Relaxed structures: Fm-3m SrS(100) on Fdd2 Sr3As4(110)

4 cells of SrS(100) on 1 of Sr3As4(110), with [001] along [001]; the film is strained by −0.7% and −3.5% in the plane and +0.9% along its normal. The learned potential PET-MAD placed the film on the substrate, for up to three pairs of terminations. DFT then relaxed up to 6 Å on each side of the interface, with the rest of the substrate held and the rest of the film rigid, and the same atoms of each slab alone.

The interface (32 As, 24 S and 48 Sr atoms), relaxed in r2SCAN+rVV10:
104
Lattice="5.9836 0 0 0 11.6323 0 0 0 53.76" pbc="T T F"
As 0.093 8.869 6.91
Sr 1.339 6.184 7.763
Sr 5.905 0.095 7.886
As 5.949 3.261 8.473
As 4.441 5.221 8.596
As 1.701 9.26 8.696
Sr 4.559 8.394 9.605
Sr 2.992 2.768 9.778
As 4.307 0.033 10.457
As 0.033 1.852 10.607
As 1.556 7.593 10.619
Sr 5.825 4.958 11.504
Sr 1.34 10.704 11.575
As 5.874 7.98 12.416
As 2.882 4.154 12.556
Sr 4.337 1.411 13.409
Sr 2.841 7.187 13.458
As 3.006 10.291 14.335
As 1.387 0.531 14.38
As 4.502 4.54 14.389
Sr 1.504 3.69 15.345
Sr 0.008 9.506 15.345
As 4.502 2.841 16.301
As 1.387 6.849 16.31
As 3.006 8.722 16.355
Sr 2.841 0.194 17.232
Sr 4.337 5.969 17.281
As 2.882 3.227 18.134
As 5.874 11.033 18.274
Sr 1.345 8.29 19.128
Sr 5.833 2.433 19.177
As 0.014 5.538 20.053
As 4.378 7.41 20.098
As 1.51 11.419 20.107
Sr 3 4.753 21.063
Sr 4.495 10.569 21.063
As 4.378 2.096 22.029
As 1.51 9.72 22.019
As 0.014 3.969 22.073
Sr 5.833 7.073 22.95
Sr 1.345 1.216 22.999
As 2.856 6.314 23.836
As 5.874 10.106 23.852
Sr 4.323 3.555 24.821
Sr 2.823 9.296 24.936
As 4.468 6.689 25.686
As 3.051 0.746 25.841
As 1.345 2.557 26.021
Sr 1.462 5.804 26.566
Sr 0.052 11.468 26.709
As 4.591 5.12 27.633
As 1.469 9.019 27.962
As 3.021 10.966 27.957
Sr 3.237 2.512 28.586
Sr 4.313 8.072 28.645
As 2.711 5.426 29.192
Sr 1.23 8.461 31.522
S 4.072 2.572 31.551
S 4.222 8.457 31.6
Sr 4.107 11.336 31.709
S 1.111 11.425 31.703
Sr 1.064 2.705 31.84
Sr 4.109 5.518 31.84
S 1.05 5.577 31.931
S 1.159 8.481 34.694
Sr 4.147 8.456 34.709
Sr 1.123 11.356 34.706
S 4.114 11.367 34.712
S 1.107 2.647 34.76
Sr 4.098 2.633 34.752
S 4.098 5.538 34.807
Sr 1.115 5.586 34.801
Sr 1.123 2.647 37.772
S 4.115 2.647 37.772
S 1.123 5.555 37.772
Sr 4.115 5.555 37.772
Sr 1.123 8.463 37.772
S 4.115 8.463 37.772
S 1.123 11.371 37.772
Sr 4.115 11.371 37.772
S 1.123 2.647 40.811
Sr 4.115 2.647 40.811
Sr 1.123 5.555 40.811
S 4.115 5.555 40.811
S 1.123 8.463 40.811
Sr 4.115 8.463 40.811
Sr 1.123 11.371 40.811
S 4.115 11.371 40.811
S 4.119 2.651 43.834
S 1.127 5.559 43.834
S 4.119 8.467 43.834
S 1.127 11.376 43.834
Sr 1.129 2.649 43.852
Sr 4.12 5.557 43.852
Sr 1.129 8.465 43.852
Sr 4.12 11.373 43.852
Sr 4.12 2.648 46.815
Sr 1.128 5.556 46.815
Sr 4.12 8.464 46.815
Sr 1.128 11.373 46.815
S 1.128 2.65 46.86
S 4.12 5.558 46.86
S 1.128 8.466 46.86
S 4.12 11.374 46.86

The strained slab of Fm-3m SrS(100) alone (24 S and 24 Sr atoms), relaxed in r2SCAN+rVV10:
48
Lattice="5.9836 0 0 0 11.6323 0 0 0 28.8" pbc="T T F"
S 4.126 2.652 6.83
S 1.134 5.559 6.83
S 4.125 8.468 6.831
S 1.133 11.376 6.831
Sr 1.134 2.65 6.876
Sr 4.125 5.559 6.875
Sr 1.134 8.467 6.877
Sr 4.126 11.374 6.877
Sr 4.123 2.651 9.84
Sr 1.132 5.558 9.84
Sr 4.125 8.466 9.841
Sr 1.132 11.375 9.841
S 1.131 2.652 9.859
S 4.123 5.56 9.859
S 1.131 8.468 9.86
S 4.122 11.376 9.859
Sr 1.13 2.651 12.883
S 4.121 2.651 12.883
S 1.13 5.559 12.883
Sr 4.121 5.559 12.883
Sr 1.13 8.467 12.883
S 4.121 8.467 12.883
S 1.13 11.375 12.883
Sr 4.121 11.375 12.883
S 1.13 2.651 15.922
Sr 4.121 2.651 15.922
Sr 1.13 5.559 15.922
S 4.121 5.559 15.922
S 1.13 8.467 15.922
Sr 4.121 8.467 15.922
Sr 1.13 11.375 15.922
S 4.121 11.375 15.922
S 4.125 2.655 18.944
S 1.133 5.563 18.944
S 4.125 8.471 18.944
S 1.133 11.38 18.944
Sr 1.135 2.653 18.962
Sr 4.127 5.561 18.962
Sr 1.135 8.469 18.962
Sr 4.127 11.377 18.962
Sr 4.126 2.652 21.926
Sr 1.134 5.56 21.926
Sr 4.126 8.468 21.926
Sr 1.134 11.376 21.926
S 1.134 2.654 21.97
S 4.126 5.562 21.97
S 1.134 8.47 21.97
S 4.126 11.378 21.97
